Relaxed structures: P63mc AlN(10-10) on P-3m1 MgAl2C2(10-11)

4 cells of AlN(10-10) on 3 of MgAl2C2(10-11), with [2-423] along [1-10-1]; the film is strained by +4.1% and +1.6% in the plane and −1.6% along its normal. The learned potential PET-MAD placed the film on the substrate, for up to three pairs of terminations. DFT then relaxed up to 6 Å on each side of the interface, with the rest of the substrate held and the rest of the film rigid, and the same atoms of each slab alone.

The interface (98 Al, 42 C, 21 Mg and 56 N atoms), relaxed in r2SCAN+rVV10:
217
Lattice="-5.0493 -6.4559 0 5.0493 -6.4559 0 0 0 50.4" pbc="T T F"
Al -0.003 -10.642 7.43
Al -1.686 -4.186 7.43
Al 1.68 -4.186 7.43
C -1.684 -9.737 7.871
C 1.682 -9.737 7.871
C -0.001 -3.281 7.871
Mg -3.364 -7.785 8.006
Mg 0.002 -7.785 8.006
Mg 3.369 -7.785 8.006
C -0.001 -12.511 8.244
C -1.685 -6.055 8.244
C 1.682 -6.055 8.244
Al -3.369 -5.281 8.954
Al -0.003 -5.281 8.954
Al 3.364 -5.281 8.954
Al -1.683 -9.259 9.831
Al 1.683 -9.259 9.831
Al 0 -2.803 9.831
C -3.366 -8.408 10.51
C 0 -8.408 10.51
C 3.366 -8.408 10.51
Mg -1.684 -6.582 10.716
Mg 1.682 -6.582 10.716
Mg -0.001 -0.126 10.716
C -3.366 -4.766 10.887
C 0 -4.766 10.887
C 3.366 -4.766 10.887
Al -0.001 -10.354 11.51
Al -1.684 -3.898 11.51
Al 1.683 -3.898 11.51
Al -3.366 -7.944 12.467
Al 0 -7.944 12.467
Al 3.366 -7.944 12.467
C -1.683 -7.09 13.124
C 1.683 -7.09 13.124
C 0 -0.635 13.124
Mg -3.366 -5.266 13.29
Mg 0 -5.266 13.29
Mg 3.366 -5.266 13.29
C 0 -9.896 13.455
C -1.683 -3.441 13.455
C 1.683 -3.441 13.455
Al -1.683 -9.043 14.113
Al 1.683 -9.043 14.113
Al 0 -2.587 14.113
Al -1.683 -6.627 15.068
Al 1.683 -6.627 15.068
Al 0 -0.171 15.068
C -3.366 -5.774 15.726
C 0 -5.774 15.726
C 3.366 -5.774 15.726
Mg 0 -10.405 15.891
Mg -1.683 -3.949 15.891
Mg 1.683 -3.949 15.891
C -1.683 -8.58 16.057
C 1.683 -8.58 16.057
C 0 -2.124 16.057
Al -3.366 -7.727 16.714
Al 0 -7.727 16.714
Al 3.366 -7.727 16.714
Al -3.366 -5.311 17.669
Al 0 -5.311 17.669
Al 3.366 -5.311 17.669
C 0 -10.914 18.327
C -1.683 -4.458 18.327
C 1.683 -4.458 18.327
Mg -1.683 -9.089 18.492
Mg 1.683 -9.089 18.492
Mg 0 -2.633 18.492
C -3.366 -7.264 18.658
C 0 -7.264 18.658
C 3.366 -7.264 18.658
Al -0.007 -12.85 19.29
Al -1.687 -6.403 19.328
Al 1.694 -6.387 19.299
Al -0.001 -10.453 20.28
Al -1.62 -4.024 20.324
Al 1.609 -4.022 20.31
C -1.7 -9.586 20.898
C 1.692 -9.604 20.919
Mg -3.5 -7.797 21.024
Mg 0.086 -7.721 20.959
C -0.001 -3.108 20.98
Mg 3.416 -7.814 21.085
C -0.003 -12.4 21.23
C 1.635 -5.936 21.242
C -1.646 -5.939 21.289
Al -3.341 -5.116 21.921
Al 3.311 -5.096 21.893
Al 0.01 -5.259 22.223
Al -1.694 -8.778 22.705
Al 1.708 -9.012 22.827
Al 0.015 -2.748 22.98
C 3.396 -8.361 23.528
C -3.383 -8.296 23.536
Mg -0.055 -0.149 23.466
C -0.002 -8.335 23.641
C 3.398 -4.9 23.822
C -3.421 -4.696 23.888
Al -0.107 -10.304 24.011
Mg -2.159 -6.658 24.348
Mg 2.235 -6.718 24.278
C 0.039 -4.443 24.272
Al 2.003 -3.723 24.477
Al -1.848 -3.683 24.594
N -2.526 -6.974 26.433
N 2.304 -6.965 26.398
Al 0.37 -3.893 26.361
N 2.261 -3.74 26.392
Al 0.745 -10.276 26.474
Al 0.48 -7.07 26.483
Al -4.36 -7.039 26.492
N -2.439 -3.732 26.465
N -0.064 -11.868 27.143
Al 2.993 -5.359 27.101
Al -2.026 -8.657 27.164
N -0.087 -8.717 27.201
Al 3.05 -8.508 27.19
N -0.094 -2.143 27.153
N -0.115 -5.465 27.271
Al -1.978 -5.402 27.279
Al 0.505 -11.857 29.012
N -2.599 -8.62 29.001
Al 0.529 -8.631 29.019
N 2.447 -8.602 29.013
N -2.631 -5.382 29.046
Al 0.558 -5.403 29.019
N 2.476 -5.38 28.986
Al 0.533 -2.181 28.982
Al -2.004 -10.231 29.844
N -0.08 -10.241 29.837
N -0.077 -7.015 29.84
Al 3.048 -6.994 29.846
N -0.076 -3.783 29.827
N -0.078 -0.564 29.825
Al -2.007 -7.01 29.851
Al -2.004 -3.765 29.85
Al 0.526 -10.234 31.632
Al -4.524 -7.006 31.632
N -2.6 -7.006 31.649
Al 0.526 -7.006 31.632
N 2.449 -7.006 31.649
N -2.6 -3.778 31.649
Al 0.526 -3.778 31.632
N 2.449 -3.778 31.649
N -0.075 -11.848 32.479
Al -1.999 -8.62 32.496
N -0.076 -8.62 32.479
Al 3.05 -8.62 32.496
Al -1.999 -5.392 32.496
N -0.076 -5.392 32.479
Al 3.05 -5.392 32.496
N -0.075 -2.164 32.479
Al 0.526 -11.848 34.275
N -2.6 -8.62 34.291
Al 0.526 -8.62 34.275
N 2.449 -8.62 34.291
N -2.6 -5.392 34.291
Al 0.526 -5.392 34.275
N 2.449 -5.392 34.291
Al 0.526 -2.164 34.275
Al -1.999 -10.234 35.138
N -0.075 -10.234 35.121
Al -1.999 -7.006 35.138
N -0.076 -7.006 35.121
Al 3.05 -7.006 35.138
Al -1.999 -3.778 35.138
N -0.075 -3.778 35.121
N -0.076 -0.55 35.121
Al 0.526 -10.234 36.917
Al -4.524 -7.006 36.917
N -2.6 -7.006 36.934
Al 0.526 -7.006 36.917
N 2.449 -7.006 36.934
N -2.6 -3.778 36.934
Al 0.526 -3.778 36.917
N 2.449 -3.778 36.934
N -0.075 -11.848 37.764
Al -1.999 -8.62 37.78
N -0.076 -8.62 37.764
Al 3.05 -8.62 37.78
Al -1.999 -5.392 37.78
N -0.076 -5.392 37.764
Al 3.05 -5.392 37.78
N -0.075 -2.164 37.764
Al 0.507 -11.847 39.567
N -2.61 -8.621 39.585
Al 0.507 -8.62 39.567
N 2.439 -8.621 39.585
N -2.61 -5.393 39.585
Al 0.507 -5.391 39.567
N 2.439 -5.393 39.585
Al 0.507 -2.163 39.567
Al -1.99 -10.235 40.377
N -0.081 -10.233 40.389
Al -1.99 -7.007 40.377
N -0.081 -7.005 40.389
Al 3.059 -7.007 40.377
Al -1.99 -3.779 40.377
N -0.081 -3.777 40.389
N -0.081 -0.549 40.389
N -2.634 -7.006 42.241
N 2.415 -7.007 42.241
N -2.634 -3.779 42.241
N 2.415 -3.779 42.241
Al 0.484 -10.234 42.267
Al -4.565 -7.006 42.267
Al 0.484 -7.006 42.267
Al 0.484 -3.778 42.267
Al -1.885 -8.62 42.794
Al 3.164 -8.62 42.794
Al -1.885 -5.392 42.794
Al 3.164 -5.392 42.794
N -0.119 -11.849 42.951
N -0.119 -8.621 42.951
N -0.119 -5.393 42.951
N -0.119 -2.166 42.951

The strained slab of P63mc AlN(10-10) alone (56 Al and 56 N atoms), relaxed in r2SCAN+rVV10:
112
Lattice="-5.0493 -6.4559 0 5.0493 -6.4559 0 0 0 30.24" pbc="T T F"
N -2.689 -6.945 6.875
N 2.361 -6.945 6.875
N -2.689 -3.718 6.875
N 2.361 -3.718 6.875
Al 0.594 -10.173 7.031
Al -4.455 -6.946 7.031
Al 0.595 -6.946 7.031
Al 0.595 -3.717 7.031
N -0.155 -11.787 7.591
Al -2.087 -8.559 7.554
N -0.155 -8.559 7.591
Al 2.963 -8.56 7.553
Al -2.086 -5.331 7.554
N -0.155 -5.332 7.591
Al 2.963 -5.331 7.554
N -0.155 -2.103 7.591
Al 0.491 -11.787 9.442
N -2.649 -8.559 9.437
Al 0.492 -8.559 9.441
N 2.4 -8.559 9.437
N -2.65 -5.332 9.437
Al 0.491 -5.331 9.442
N 2.4 -5.332 9.437
Al 0.492 -2.103 9.442
N -0.127 -10.173 10.241
N -0.127 -6.945 10.241
N -0.127 -3.717 10.241
N -0.127 -0.49 10.241
Al -2.06 -10.174 10.252
Al -2.059 -6.945 10.252
Al 2.99 -6.945 10.252
Al -2.06 -3.717 10.252
Al 0.48 -10.173 12.046
Al -4.569 -6.945 12.046
Al 0.48 -6.945 12.046
Al 0.48 -3.717 12.046
N -2.645 -6.945 12.062
N 2.404 -6.945 12.062
N -2.645 -3.717 12.062
N 2.404 -3.717 12.062
N -0.121 -11.787 12.892
Al -2.044 -8.559 12.909
N -0.121 -8.559 12.892
Al 3.005 -8.559 12.909
Al -2.044 -5.331 12.909
N -0.121 -5.331 12.892
Al 3.005 -5.331 12.909
N -0.121 -2.103 12.892
Al 0.48 -11.787 14.688
N -2.645 -8.559 14.704
Al 0.48 -8.559 14.688
N 2.404 -8.559 14.704
N -2.645 -5.331 14.704
Al 0.48 -5.331 14.688
N 2.404 -5.331 14.704
Al 0.48 -2.103 14.688
N -0.121 -10.173 15.534
N -0.121 -6.945 15.534
N -0.121 -3.717 15.534
N -0.121 -0.489 15.534
Al -2.044 -10.173 15.551
Al -2.044 -6.945 15.551
Al 3.005 -6.945 15.551
Al -2.044 -3.717 15.551
Al 0.48 -10.173 17.33
Al -4.569 -6.945 17.33
N -2.645 -6.945 17.347
Al 0.48 -6.945 17.33
N 2.404 -6.945 17.347
N -2.645 -3.717 17.347
Al 0.48 -3.717 17.33
N 2.404 -3.717 17.347
N -0.121 -11.787 18.177
Al -2.044 -8.559 18.193
N -0.121 -8.559 18.177
Al 3.005 -8.559 18.193
Al -2.044 -5.331 18.193
N -0.121 -5.331 18.177
Al 3.005 -5.331 18.193
N -0.121 -2.103 18.177
Al 0.462 -11.787 19.98
N -2.655 -8.561 19.998
Al 0.462 -8.559 19.98
N 2.394 -8.561 19.998
N -2.655 -5.333 19.998
Al 0.462 -5.331 19.98
N 2.394 -5.333 19.998
Al 0.462 -2.103 19.98
Al -2.035 -10.174 20.79
N -0.127 -10.173 20.802
Al -2.035 -6.946 20.79
N -0.127 -6.945 20.802
Al 3.014 -6.946 20.79
Al -2.035 -3.718 20.79
N -0.127 -3.717 20.802
N -0.127 -0.489 20.802
Al 0.439 -10.174 22.68
Al -4.61 -6.946 22.68
N -2.68 -6.946 22.654
Al 0.439 -6.946 22.68
N 2.37 -6.946 22.654
N -2.68 -3.718 22.654
Al 0.439 -3.718 22.68
N 2.37 -3.718 22.654
Al -1.931 -8.56 23.207
Al 3.119 -8.56 23.207
Al -1.931 -5.332 23.207
Al 3.119 -5.332 23.207
N -0.164 -11.789 23.364
N -0.164 -8.561 23.364
N -0.164 -5.333 23.364
N -0.164 -2.105 23.364
